Relaxed point defects in Ag2CdSnSe2S2 (C2)

Each is one defect in a periodic cell, named by the atoms that it adds and removes. Nearby atoms may have rearranged, and its site needn't be the most stable one. Unless it was free, the lattice is the bulk crystal's, which may come from another functional.

Ga in place of one Sn atom (Ag32Cd16GaS32Se32Sn15, charge -1), relaxed in r2SCAN+rVV10:
128
Lattice="5.0877 11.6229 -10.513 -5.0877 11.6229 10.513 15.966 0 -5.1452" pbc="T T T"
S 17.977 13 -12.383
Ag 16.011 11.548 -11.957
Se 13.915 13.124 -11.184
Cd 11.799 11.691 -10.457
Cd 18.523 14.525 -10.452
Se 16.406 10.245 -9.688
Se 9.684 13.125 -9.731
Se 16.441 16.044 -9.699
Ag 7.586 11.563 -8.95
Ag 14.399 14.46 -8.962
Ag 14.389 8.647 -8.925
S 12.416 10.146 -8.499
S 5.614 13.005 -8.527
S 12.424 15.96 -8.488
Ga 3.815 11.758 -7.882
Sn 10.513 8.798 -7.825
Sn 10.521 14.601 -7.829
Sn 17.228 17.516 -7.771
S 8.612 10.147 -7.166
S 8.618 15.947 -7.155
S 15.343 7.242 -7.104
S 15.335 13.058 -7.112
S 15.354 18.89 -7.071
Ag 6.642 14.406 -6.784
Ag 13.384 5.727 -6.677
Ag 6.549 8.741 -6.726
Ag 13.376 11.544 -6.677
Ag 13.371 17.394 -6.675
Se 4.575 10.342 -6.075
Se 4.645 16.056 -5.966
Se 11.353 7.335 -5.915
Se 11.339 13.142 -5.907
Se 11.349 18.988 -5.874
Cd 2.577 8.839 -5.317
Cd 9.251 5.872 -5.19
Cd 9.221 11.685 -5.213
Cd 9.256 17.493 -5.212
Cd 15.962 14.583 -5.15
Se 7.159 7.365 -4.524
Se 7.13 13.156 -4.498
Se 7.156 18.956 -4.486
Se 13.861 4.435 -4.435
Se 13.866 10.241 -4.435
Se 13.87 16.056 -4.444
Se 13.939 21.965 -4.323
Ag 5.104 11.487 -3.807
Ag 5.139 5.77 -3.726
Ag 11.83 8.64 -3.672
Ag 11.845 14.462 -3.675
Ag 5.125 17.349 -3.728
Ag 11.964 20.37 -3.67
Ag 11.869 2.789 -3.607
S 3.156 7.265 -3.33
S 3.173 13.053 -3.284
S 3.167 18.865 -3.292
S 9.89 4.325 -3.248
S 9.867 10.155 -3.249
S 9.874 15.962 -3.244
S 9.894 21.768 -3.236
Sn 7.989 2.978 -2.57
Sn 1.282 5.893 -2.627
Sn 7.973 8.793 -2.578
Sn 1.273 11.702 -2.629
Sn 7.98 14.597 -2.582
Sn 7.995 20.42 -2.575
S 6.087 4.339 -1.911
S 12.795 7.248 -1.85
S 6.084 10.166 -1.922
S 6.093 15.965 -1.901
S 12.789 18.852 -1.85
S 6.093 21.769 -1.901
S 12.795 13.053 -1.849
Ag 4.129 8.638 -1.497
Ag 4.132 14.454 -1.474
Ag 4.12 20.27 -1.471
Ag 4.12 2.835 -1.442
Ag 10.828 5.728 -1.414
Ag 10.827 11.54 -1.414
Ag 10.836 17.341 -1.41
Se 2.069 4.417 -0.703
Se 2.097 10.24 -0.706
Se 8.806 13.152 -0.651
Se 2.096 16.048 -0.716
Se 8.813 18.961 -0.652
Se 2.105 21.872 -0.706
Se 8.808 7.345 -0.649
Cd 0.002 8.771 0.003
Cd -0.017 2.905 0.054
Cd 6.712 5.865 0.058
Cd 6.713 11.67 0.058
Cd 6.71 17.502 0.057
Cd -0.031 20.46 0.062
Se 4.617 7.346 0.762
Se 11.327 10.24 0.822
Se 4.618 13.151 0.767
Se 11.325 16.049 0.829
Se 4.608 18.96 0.767
Ag 2.596 5.728 1.52
Ag 2.596 11.543 1.528
Ag 2.587 17.341 1.524
Ag 9.294 8.64 1.607
Ag 9.296 14.456 1.592
S 0.627 7.245 1.965
S 7.338 10.165 2.038
S 0.626 13.055 1.962
S 7.329 15.963 2.012
S 0.632 18.851 1.965
Sn -1.273 5.885 2.629
Sn -1.271 11.699 2.63
Sn -1.272 17.511 2.629
Sn 5.449 8.792 2.694
Sn 5.444 14.597 2.698
S 3.554 10.155 3.361
S 10.248 13.052 3.402
S 3.548 15.962 3.356
Ag 1.591 8.641 3.789
Ag 1.58 14.46 3.79
Ag 8.318 11.486 3.925
Se -0.443 10.244 4.551
Se 6.293 13.158 4.616
Se -0.449 16.055 4.556
Cd -2.543 8.771 5.259
Cd 4.201 11.685 5.324
Cd -2.543 14.584 5.261
Se 2.083 13.142 6.02
Ag 0.045 11.552 6.796
S -1.916 13.061 7.225
Sn -3.817 11.702 7.892

Bi in place of one S atom (Ag12BiCd6S11Se12Sn6, charge -1), loosely relaxed in r2SCAN+rVV10:
48
Lattice="4.1672 -8.7172 5.3122 4.1672 8.7172 5.3122 -5.0877 0 10.513" pbc="T T T"
Bi 1.188 1.38 1.917
Ag 1.409 -2.87 3.714
Ag 1.566 3.186 3.93
Se -0.625 -1.445 4.6
Cd 4.084 0.097 5.319
Cd 4.101 -5.686 5.377
Cd 4.168 6.002 5.391
Se 2.004 -4.159 5.988
Se 2.045 1.631 6.013
Ag 0.082 -0.051 6.698
S -1.934 1.427 7.151
S 4.777 4.327 7.246
S 4.76 -1.437 7.279
Sn 2.85 -2.767 7.942
Sn 2.915 -8.542 7.976
Sn 2.902 2.979 7.996
S 0.976 -1.388 8.612
S 0.967 4.264 8.691
Ag -0.827 -3.101 8.906
Ag -1.017 2.751 9.026
Ag 5.845 -0.157 9.137
Se -2.929 -1.524 9.587
Se 3.58 -4.189 9.92
Se 3.83 1.52 9.865
Cd 1.527 -5.761 10.522
Cd 1.71 0.119 10.562
Cd 1.5 5.84 10.649
Se -0.537 -4.262 11.265
Se -0.412 1.527 11.278
Se 6.177 -1.404 11.414
Ag -2.017 -0.574 11.79
Ag 4.367 2.796 12.12
Ag 4.243 -3.018 12.213
S 2.252 -1.476 12.478
S 2.277 4.224 12.476
Sn 0.329 -8.595 13.184
Sn 0.39 -2.845 13.175
Sn 0.332 3.007 13.226
S -1.452 4.496 13.883
S -1.514 -1.593 13.966
S 5.03 1.346 13.997
Ag 3.104 -0.199 14.404
Se 1.192 -4.316 15.058
Se 1.127 1.489 15.104
Se 3.591 -1.401 16.661
Ag 1.535 -3.058 17.316
Ag 1.636 2.796 17.317
S 2.604 1.465 19.166

Bi in place of one S atom (Ag12BiCd6S11Se12Sn6, charge +1), loosely relaxed in r2SCAN+rVV10:
48
Lattice="4.1672 -8.7172 5.3122 4.1672 8.7172 5.3122 -5.0877 0 10.513" pbc="T T T"
Bi 1.022 1.738 2.219
Ag 1.419 -2.806 3.559
Ag 1.928 3.326 4.535
Se -0.578 -1.446 4.582
Cd 4.051 -5.677 5.271
Cd 4.149 0.015 5.37
Cd 4.069 5.886 5.476
Se 1.959 -4.16 5.838
Se 2.037 1.398 6.22
Ag -0.043 -0.281 6.854
S -1.949 1.348 7.202
S 4.836 4.204 7.212
S 4.762 -1.503 7.366
Sn 2.809 -2.855 7.821
Sn 2.847 -8.638 7.961
Sn 2.938 2.945 8.048
S 1.08 4.43 8.526
S 0.987 -1.544 8.733
Ag -0.931 3.014 8.716
Ag -1.318 -2.585 9.241
Ag 5.742 -0.123 9.223
Se 3.589 -4.74 9.471
Se 3.804 1.571 9.993
Se -3.236 -1.061 10.138
Cd 1.393 -5.963 10.537
Cd 1.749 0.046 10.616
Cd 1.532 5.816 10.658
Se -0.239 1.81 11.096
Se -0.507 -4.269 11.18
Se 6.1 -1.469 11.42
Ag 4.172 -3.447 11.68
Ag -1.782 0.039 12.019
Ag 4.289 2.973 12.205
S 2.372 -1.696 12.389
S 2.317 4.463 12.705
Sn 0.388 -2.893 13.127
Sn 0.246 -8.568 13.264
Sn 0.449 3.03 13.253
S -1.399 4.519 13.827
S -1.503 -1.544 13.889
S 4.978 1.275 13.894
Ag 3.176 -0.428 14.352
Se 1.179 -4.343 15.034
Se 1.185 1.343 15.006
Se 3.616 -1.427 16.726
Ag 1.721 2.726 17.139
Ag 1.531 -3.063 17.261
S 2.5 1.49 19.155

Bi in place of one S atom (Ag12BiCd6S11Se12Sn6, atomic moments summing to 0.7 μB), loosely relaxed in r2SCAN+rVV10:
48
Lattice="4.1672 -8.7172 5.3122 4.1672 8.7172 5.3122 -5.0877 0 10.513" pbc="T T T"
Bi 1.115 1.559 2.06
Ag 1.439 -2.894 3.683
Ag 1.825 3.211 4.255
Se -0.582 -1.459 4.588
Cd 4.055 -5.715 5.287
Cd 4.097 0.037 5.338
Cd 4.091 5.931 5.421
Se 1.983 -4.182 5.953
Se 2.026 1.477 6.159
Ag -0.024 -0.186 6.785
S -1.958 1.389 7.169
S 4.805 4.277 7.232
S 4.743 -1.467 7.321
Sn 2.831 -2.822 7.919
Sn 2.869 -8.619 7.967
Sn 2.928 2.968 8.026
S 1.037 4.341 8.643
S 0.985 -1.45 8.677
Ag -1.012 2.941 8.83
Ag -1.084 -2.831 9.083
Ag 5.805 -0.179 9.189
Se 3.606 -4.412 9.773
Se -3.09 -1.292 9.869
Se 3.838 1.531 9.905
Cd 1.474 -5.833 10.528
Cd 1.729 0.095 10.581
Cd 1.548 5.824 10.677
Se -0.306 1.719 11.143
Se -0.525 -4.266 11.243
Se 6.113 -1.459 11.434
Ag -1.84 -0.207 11.876
Ag 4.138 -3.205 12.033
Ag 4.293 2.856 12.144
S 2.273 -1.539 12.464
S 2.307 4.337 12.615
Sn 0.282 -8.6 13.195
Sn 0.37 -2.855 13.164
Sn 0.4 3.001 13.244
S -1.413 4.508 13.827
S -1.539 -1.555 13.902
S 5.022 1.325 13.946
Ag 3.153 -0.273 14.389
Se 1.149 -4.316 15.057
Se 1.137 1.408 15.076
Se 3.617 -1.436 16.677
Ag 1.67 2.774 17.234
Ag 1.518 -3.032 17.285
S 2.538 1.447 19.136

Rh in place of one Sn atom (Ag12Cd6RhS12Se12Sn5, charge -1, atomic moments summing to 1.6 μB), loosely relaxed in r2SCAN+rVV10:
48
Lattice="4.1672 -8.7172 5.3122 4.1672 8.7172 5.3122 -5.0877 0 10.513" pbc="T T T"
S 0.649 1.283 1.899
Ag 1.604 2.691 3.671
Ag 1.447 -2.948 3.892
Se -0.441 -1.177 4.427
Cd 4.089 0.039 5.3
Cd 4.149 -5.855 5.355
Cd 4.037 5.989 5.355
Se 2.036 -4.344 6.046
Se 2.021 1.535 6.045
Ag 0.012 -0.174 6.758
S 4.774 -1.487 7.257
S -1.895 1.426 7.262
S 4.778 4.39 7.267
Rh 2.89 -8.433 7.948
Sn 2.896 -2.864 7.941
Sn 2.901 3.007 7.94
S 1.018 -1.489 8.63
S 1.025 4.394 8.614
Ag -1.011 -2.96 9.034
Ag -0.945 2.909 9.048
Ag 5.772 -0.184 9.145
Se 3.751 -4.354 9.825
Se -3.018 -1.382 9.817
Se 3.775 1.539 9.842
Cd 1.636 -5.858 10.521
Cd 1.766 5.99 10.527
Cd 1.709 0.04 10.583
Se -0.431 -4.317 11.242
Se -0.392 1.544 11.26
Se 6.242 -1.194 11.466
Ag 4.34 -2.962 11.981
Ag -2.376 -0.035 12.043
Ag 4.213 2.699 12.216
S 2.276 -1.553 12.528
S 2.282 4.332 12.482
Sn 0.352 -8.632 13.2
Sn 0.351 -2.874 13.194
Sn 0.357 3.037 13.196
S -1.57 -1.546 13.862
S -1.564 4.336 13.91
S 5.124 1.269 13.99
Ag 3.069 -0.065 14.366
Se 1.133 -4.319 15.147
Se 1.103 1.542 15.131
Se 3.73 -1.398 16.589
Ag 1.656 2.901 17.345
Ag 1.701 -2.97 17.358
S 2.592 1.418 19.135

Rh in place of one Sn atom (Ag12Cd6RhS12Se12Sn5, charge +1), loosely relaxed in r2SCAN+rVV10:
48
Lattice="4.1672 -8.7172 5.3122 4.1672 8.7172 5.3122 -5.0877 0 10.513" pbc="T T T"
S 0.511 1.332 1.931
Ag 1.559 2.726 3.674
Ag 1.523 -2.965 3.855
Se -0.478 -1.294 4.344
Cd 4.12 -5.785 5.29
Cd 4.115 5.882 5.342
Se 2.022 -4.31 6.047
Se 2.073 1.51 5.997
Ag 0.016 -0.153 6.647
S -1.886 1.396 7.239
S 4.814 -1.467 7.323
S 4.781 4.345 7.301
Sn 2.898 -2.822 7.942
Sn 2.899 2.947 7.942
Rh 2.901 -8.55 7.951
S 0.981 -1.467 8.562
S 1.016 4.344 8.585
Ag -0.962 2.891 9.031
Ag -1.027 -2.934 9.054
Ag 5.767 -0.162 9.254
Se 3.768 -4.311 9.833
Se -3.03 -1.359 9.861
Se 3.723 1.515 9.89
Cd 1.688 5.88 10.542
Cd 1.667 -5.787 10.578
Cd 1.619 0.027 10.566
Se -0.439 -4.312 11.244
Se -0.467 1.554 11.266
Se 6.284 -1.294 11.556
Ag 4.271 -2.97 12.033
Ag -2.483 0.049 12.074
Ag 4.241 2.739 12.217
S 2.27 -1.503 12.544
S 2.288 4.325 12.515
Sn 0.351 -8.649 13.196
Sn 0.351 -2.859 13.193
Sn 0.352 3.016 13.198
S -1.566 -1.5 13.848
S 5.274 1.321 13.942
S -1.581 4.326 13.882
Ag 3.183 0.034 14.327
Se 1.14 -4.309 15.146
Se 1.175 1.552 15.125
Cd -0.909 0.025 15.829
Se 3.742 -1.369 16.536
Ag 1.724 -2.941 17.338
Ag 1.663 2.885 17.362
S 2.582 1.387 19.153

Rh in place of one Sn atom (Ag12Cd6RhS12Se12Sn5, charge +3), loosely relaxed in r2SCAN+rVV10:
48
Lattice="4.1672 -8.7172 5.3122 4.1672 8.7172 5.3122 -5.0877 0 10.513" pbc="T T T"
S 0.502 1.314 1.946
Ag 1.546 2.709 3.705
Ag 1.525 -2.957 3.843
Se -0.498 -1.325 4.365
Cd 4.129 -5.784 5.295
Se 2.018 -4.34 6.032
Se 2.105 1.505 6.004
Ag 0.041 -0.13 6.658
S -1.867 1.377 7.208
S 4.84 -1.499 7.342
S 4.813 4.332 7.302
Rh 2.919 -8.615 7.947
Sn 2.913 -2.865 7.932
Sn 2.909 2.957 7.944
S 0.978 -1.507 8.529
S 1 4.336 8.573
Ag -0.968 2.851 9.022
Ag -1.024 -2.919 9.084
Ag 5.768 -0.118 9.217
Se 3.796 -4.319 9.853
Se -3.023 -1.345 9.878
Se 3.708 1.509 9.884
Cd 1.605 0.007 10.537
Cd 1.693 -5.786 10.565
Cd 1.648 5.82 10.574
Se -0.439 -4.352 11.228
Se -0.486 1.531 11.257
Se 6.333 -1.297 11.508
Ag 4.304 -2.929 12.05
Ag -2.502 0.035 12.115
Ag 4.247 2.722 12.2
S 2.267 -1.52 12.53
S 2.3 4.311 12.559
Sn 0.362 -8.665 13.184
Sn 0.363 -2.897 13.189
Sn 0.356 2.99 13.186
S -1.589 4.304 13.827
S -1.545 -1.523 13.854
S 5.322 1.308 13.918
Ag 3.222 0.062 14.253
Se 1.167 -4.343 15.148
Se 1.204 1.536 15.117
Cd -0.882 0.006 15.846
Cd -0.924 5.812 15.81
Se 3.744 -1.339 16.484
Ag 1.756 -2.917 17.303
Ag 1.693 2.852 17.351
S 2.591 1.379 19.167

Rh in place of one Sn atom (Ag12Cd6RhS12Se12Sn5, charge -3), loosely relaxed in r2SCAN+rVV10:
48
Lattice="4.1672 -8.7172 5.3122 4.1672 8.7172 5.3122 -5.0877 0 10.513" pbc="T T T"
S 0.804 1.221 1.851
Ag 1.499 2.727 3.662
Ag 1.319 -2.873 3.833
Se -0.457 -0.991 4.288
Cd 4.061 0.04 5.306
Cd 4.203 -5.893 5.409
Cd 3.955 6.081 5.372
Se 2.09 -4.306 5.963
Se 2.002 1.539 6.048
Ag -0.016 -0.201 6.715
S -1.896 1.446 7.245
S 4.799 4.398 7.21
S 4.792 -1.463 7.277
Rh 2.884 -8.078 7.949
Sn 2.907 -2.867 7.937
Sn 2.919 3.02 7.941
S 1.013 -1.473 8.602
S 1.041 4.41 8.66
Ag -0.993 -2.988 8.969
Ag -0.931 2.899 9.061
Ag 5.823 -0.222 9.184
Se -3.009 -1.424 9.775
Se 3.815 1.534 9.838
Se 3.722 -4.32 9.899
Cd 1.606 -5.899 10.451
Cd 1.888 6.083 10.506
Cd 1.745 0.042 10.562
Se -0.43 -4.323 11.211
Se -0.348 1.515 11.255
Se 6.291 -1.015 11.597
Ag 4.488 -2.879 12.027
Ag -2.274 -0.163 12.028
Ag 4.385 2.718 12.231
S 2.349 4.315 12.394
S 2.294 -1.602 12.469
Sn 0.368 -8.634 13.191
Sn 0.361 -2.896 13.187
Sn 0.373 3.076 13.186
S -1.568 -1.595 13.907
S 4.964 1.185 14.05
S -1.589 4.341 13.976
Ag 2.951 -0.216 14.396
Se 1.069 1.514 15.128
Se 1.16 -4.324 15.159
Se 3.752 -1.454 16.629
Ag 1.681 2.879 17.323
Ag 1.686 -2.993 17.404
S 2.617 1.428 19.144

Rh in place of one Sn atom (Ag12Cd6RhS12Se12Sn5, charge -2, atomic moments summing to 2.5 μB), loosely relaxed in r2SCAN+rVV10:
48
Lattice="4.1672 -8.7172 5.3122 4.1672 8.7172 5.3122 -5.0877 0 10.513" pbc="T T T"
S 0.608 1.397 1.943
Ag 1.642 2.756 3.68
Ag 1.478 -2.983 3.866
Se -0.459 -1.33 4.444
Cd 4.079 0.044 5.319
Cd 4.197 -5.815 5.377
Cd 4.081 5.945 5.356
Se 2.064 -4.333 6.039
Se 2.007 1.534 6.04
Ag -0.013 -0.201 6.706
S -1.911 1.423 7.226
S 4.771 -1.47 7.28
S 4.806 4.33 7.255
Sn 2.897 -2.868 7.943
Sn 2.902 2.99 7.94
Rh 2.888 -8.533 7.951
S 1.021 -1.473 8.613
S 0.998 4.329 8.629
Ag -1.001 -2.944 9.038
Ag -0.985 2.857 9.049
Ag 5.801 -0.207 9.198
Se 3.731 -4.345 9.835
Se -3.001 -1.36 9.826
Se 3.789 1.538 9.844
Cd 1.591 -5.817 10.499
Cd 1.717 5.945 10.529
Cd 1.718 0.046 10.568
Se -0.453 -4.27 11.272
Se -0.403 1.507 11.265
Se 6.258 -1.338 11.454
Ag 4.315 -3.002 12.008
Ag -2.475 0.011 12.086
Ag 4.163 2.78 12.191
S 2.288 -1.518 12.528
S 2.23 4.354 12.51
Sn 0.352 -8.637 13.198
Sn 0.354 -2.814 13.197
Sn 0.352 2.999 13.198
S -1.577 -1.511 13.864
S 5.163 1.399 13.932
S -1.528 4.354 13.888
Ag 3.176 -0.011 14.318
Se 1.16 -4.272 15.12
Se 1.112 1.504 15.126
Se 3.709 -1.371 16.578
Ag 1.696 2.848 17.34
Ag 1.693 -2.951 17.357
S 2.61 1.419 19.17

Rh in place of one Sn atom (Ag12Cd6RhS12Se12Sn5, atomic moments summing to 0.8 μB), loosely relaxed in r2SCAN+rVV10:
48
Lattice="4.1672 -8.7172 5.3122 4.1672 8.7172 5.3122 -5.0877 0 10.513" pbc="T T T"
S 0.509 1.315 1.997
Ag 1.595 2.731 3.685
Ag 1.499 -2.952 3.869
Se -0.42 -1.238 4.465
Cd 4.071 5.926 5.35
Cd 4.115 -5.834 5.354
Se 2.021 -4.321 6.048
Se 2.068 1.523 6.017
Ag 0.052 -0.131 6.757
S -1.892 1.414 7.244
S 4.793 -1.49 7.257
S 4.783 4.369 7.287
Rh 2.897 -8.624 7.941
Sn 2.897 -2.84 7.941
Sn 2.9 2.977 7.942
S 1 -1.493 8.629
S 1.017 4.368 8.599
Ag -0.962 2.9 9.04
Ag -1.041 -2.942 9.056
Ag 5.732 -0.135 9.143
Se 3.766 -4.326 9.826
Se -3.033 -1.356 9.855
Se 3.727 1.528 9.873
Cd 1.672 -5.837 10.521
Cd 1.73 5.931 10.53
Cd 1.647 0.031 10.595
Se -0.417 -4.332 11.236
Se -0.458 1.54 11.272
Se 6.22 -1.258 11.424
Ag 4.286 -2.966 12.015
Ag -2.496 0.043 12.084
Ag 4.213 2.736 12.209
S 2.277 4.334 12.501
S 2.27 -1.523 12.56
Sn 0.353 -8.639 13.198
Sn 0.351 -2.879 13.194
Sn 0.356 3.018 13.194
S -1.566 -1.519 13.833
S 5.279 1.299 13.889
S -1.564 4.334 13.891
Ag 3.193 0.029 14.317
Se 1.168 1.542 15.12
Se 1.119 -4.331 15.155
Cd -0.938 0.031 15.8
Se 3.742 -1.365 16.544
Ag 1.735 -2.95 17.337
Ag 1.667 2.894 17.356
S 2.592 1.406 19.153

Rh in place of one Sn atom (Ag12Cd6RhS12Se12Sn5, charge +2, atomic moments summing to 0.8 μB), loosely relaxed in r2SCAN+rVV10:
48
Lattice="4.1672 -8.7172 5.3122 4.1672 8.7172 5.3122 -5.0877 0 10.513" pbc="T T T"
S 0.488 1.34 1.946
Ag 1.554 2.722 3.696
Ag 1.516 -2.943 3.855
Se -0.498 -1.292 4.361
Cd 4.108 -5.771 5.291
Cd 4.132 5.857 5.325
Se 2.006 -4.316 6.043
Se 2.084 1.515 6.005
Ag 0.023 -0.128 6.664
S -1.886 1.393 7.229
S 4.82 -1.481 7.335
S 4.789 4.354 7.309
Sn 2.894 -2.834 7.941
Sn 2.896 2.963 7.946
Rh 2.899 -8.576 7.951
S 0.968 -1.483 8.554
S 1.001 4.355 8.582
Ag -0.973 2.885 9.029
Ag -1.052 -2.911 9.081
Ag 5.754 -0.131 9.237
Se 3.778 -4.313 9.842
Se -3.037 -1.332 9.888
Se 3.707 1.523 9.893
Cd 1.673 -5.776 10.582
Cd 1.605 0.023 10.555
Cd 1.662 5.858 10.564
Se -0.446 -4.319 11.242
Se -0.481 1.553 11.263
Se 6.298 -1.285 11.536
Ag 4.273 -2.948 12.039
Ag -2.505 0.074 12.111
Ag 4.237 2.736 12.213
S 2.262 -1.504 12.542
S 2.29 4.329 12.543
Sn 0.347 -8.652 13.195
Sn 0.346 -2.865 13.195
Sn 0.349 3.013 13.197
S -1.565 -1.497 13.854
S 5.292 1.323 13.935
S -1.591 4.327 13.859
Ag 3.197 0.055 14.294
Se 1.141 -4.318 15.147
Se 1.186 1.553 15.131
Cd -0.9 0.023 15.845
Se 3.737 -1.347 16.511
Ag 1.737 -2.924 17.318
Ag 1.674 2.885 17.366
S 2.576 1.388 19.166

Sb in place of one Sn atom (Ag12Cd6S12SbSe12Sn5, charge -1), loosely relaxed in r2SCAN+rVV10:
48
Lattice="4.1672 -8.7172 5.3122 4.1672 8.7172 5.3122 -5.0877 0 10.513" pbc="T T T"
S 1.024 1.502 1.783
Ag 1.573 -3.025 3.821
Ag 1.579 2.807 3.779
Se -0.422 -1.415 4.531
Cd 4.074 0.103 5.332
Cd 4.173 5.953 5.322
Se 2.136 -4.36 6.032
Se 1.99 1.553 6.067
Ag -0.001 -0.16 6.779
S 4.772 -1.472 7.249
S -1.915 1.452 7.18
S 4.816 4.356 7.239
Sn 2.908 -2.856 7.939
Sn 2.914 3.032 7.927
Sb 2.93 -8.323 7.973
S 1.043 -1.475 8.639
S 1.01 4.351 8.626
Ag -0.906 -3.022 8.986
Ag -0.944 2.805 9.03
Ag 5.818 -0.187 9.125
Se -2.943 -1.411 9.729
Se 3.833 1.556 9.793
Se 3.678 -4.349 9.851
Cd 1.747 0.115 10.54
Cd 1.496 -5.723 10.551
Cd 1.638 5.935 10.557
Se -0.546 -4.223 11.316
Se -0.365 1.53 11.256
Se 6.258 -1.373 11.404
Ag -2.303 -0.191 11.957
Ag 4.25 -3.015 12.057
Ag 4.21 2.813 12.079
S 2.284 -1.483 12.471
S 2.243 4.348 12.486
Sn 0.366 -8.608 13.188
Sn 0.367 -2.772 13.185
Sn 0.356 3.015 13.2
S -1.554 -1.49 13.91
S -1.531 4.35 13.918
S 4.796 1.498 14.059
Ag 3.04 -0.195 14.425
Se 1.271 -4.211 15.069
Se 1.094 1.521 15.127
Cd -0.775 -5.718 15.813
Se 3.669 -1.415 16.653
Ag 1.63 -3.024 17.405
Ag 1.663 2.786 17.357
S 2.636 1.437 19.203

Sb in place of one Sn atom (Ag32Cd16S32SbSe32Sn15, charge +1), relaxed in r2SCAN+rVV10:
128
Lattice="5.0877 11.6229 -10.513 -5.0877 11.6229 10.513 15.966 0 -5.1452" pbc="T T T"
S 17.903 13.037 -12.356
Ag 15.875 11.562 -11.937
Se 13.887 13.159 -11.158
Cd 11.799 11.667 -10.457
Cd 18.479 8.745 -10.38
Se 9.71 13.156 -9.756
Se 16.413 10.257 -9.71
Se 16.402 16.059 -9.686
Ag 7.708 11.582 -8.965
Ag 14.391 8.643 -8.934
Ag 14.381 14.448 -8.911
S 12.424 10.147 -8.498
S 5.688 13.054 -8.543
S 12.415 15.955 -8.505
Sb 3.818 11.698 -7.88
Sn 17.234 5.887 -7.778
Sn 10.528 8.792 -7.831
Sn 10.524 14.602 -7.826
S 8.635 10.151 -7.153
S 8.63 15.961 -7.16
S 15.338 7.242 -7.109
S 15.343 13.051 -7.102
S 15.332 18.859 -7.115
Ag 13.374 5.734 -6.669
Ag 6.717 8.591 -6.699
Ag 13.383 11.531 -6.67
Ag 6.693 14.441 -6.712
Ag 13.388 17.324 -6.681
Se 4.668 10.254 -5.979
Se 4.666 16.051 -5.975
Se 11.349 7.339 -5.907
Se 11.363 13.149 -5.912
Se 11.358 18.938 -5.933
Cd 15.941 3.016 -5.205
Cd 9.259 5.868 -5.211
Cd 15.959 8.781 -5.15
Cd 9.275 11.681 -5.195
Cd 2.569 14.637 -5.196
Cd 9.253 17.491 -5.189
Se 7.154 7.316 -4.469
Se 7.174 13.137 -4.479
Se 7.161 18.957 -4.492
Se 13.845 4.428 -4.426
Se 13.86 10.236 -4.432
Se 13.861 16.05 -4.431
Se 13.847 21.874 -4.416
Ag 11.831 2.82 -3.666
Ag 5.127 5.703 -3.718
Ag 11.844 8.626 -3.659
Ag 5.152 11.537 -3.701
Ag 11.837 14.438 -3.662
Ag 5.132 17.354 -3.729
Ag 11.795 20.215 -3.701
S 3.179 7.234 -3.289
S 3.183 13.038 -3.303
S 3.175 18.869 -3.286
S 9.873 21.77 -3.252
S 9.882 4.335 -3.245
S 9.884 10.146 -3.239
S 9.882 15.96 -3.239
Sn 7.986 2.98 -2.577
Sn 7.987 8.796 -2.571
Sn 1.273 11.698 -2.626
Sn 7.984 14.61 -2.566
Sn 1.278 17.512 -2.623
Sn 7.98 20.413 -2.571
S 6.096 4.333 -1.894
S 6.087 10.142 -1.889
S 6.084 15.957 -1.903
S 12.805 18.887 -1.862
S 6.086 21.77 -1.902
S 12.8 7.239 -1.834
S 12.796 13.052 -1.842
Ag 4.136 2.823 -1.488
Ag 4.127 8.626 -1.458
Ag 4.123 14.441 -1.469
Ag 4.114 20.272 -1.457
Ag 10.839 5.728 -1.423
Ag 10.84 11.538 -1.414
Ag 10.842 17.37 -1.421
Se 2.11 4.434 -0.716
Se 8.812 7.328 -0.663
Se 2.105 10.237 -0.712
Se 8.814 13.149 -0.654
Se 2.103 16.058 -0.702
Se 8.806 18.957 -0.654
Se 2.096 21.89 -0.682
Cd 0.002 14.587 0.003
Cd 0.034 20.366 -0.023
Cd 6.714 5.872 0.057
Cd 6.714 11.698 0.059
Cd 13.42 14.588 0.108
Cd 6.712 17.489 0.056
Se 4.617 7.327 0.774
Se 11.322 10.238 0.827
Se 4.613 13.144 0.773
Se 11.318 16.055 0.815
Se 4.618 18.955 0.767
Ag 2.586 5.731 1.53
Ag 2.582 11.54 1.531
Ag 2.583 17.371 1.539
Ag 9.295 8.629 1.568
Ag 9.3 14.444 1.593
S 0.624 7.238 1.949
S 7.339 10.144 2.009
S 0.626 13.053 1.956
S 7.337 15.959 2.017
S 0.618 18.887 1.974
Sn -1.272 5.892 2.628
Sn -1.272 11.699 2.629
Sn -1.271 17.509 2.629
Sn 5.439 8.795 2.683
Sn 5.44 14.609 2.683
S 3.54 10.143 3.351
S 10.239 13.036 3.421
S 3.541 15.959 3.352
Ag 1.579 8.625 3.778
Ag 8.264 11.541 3.829
Ag 1.585 14.438 3.777
Se -0.435 10.239 4.546
Se -0.44 16.051 4.544
Se 6.248 13.147 4.604
Cd -2.533 8.782 5.265
Cd 4.148 11.682 5.304
Se 2.06 13.148 6.024
Ag 0.039 11.536 6.787
S -1.922 13.053 7.215
Sn -3.816 11.7 7.886
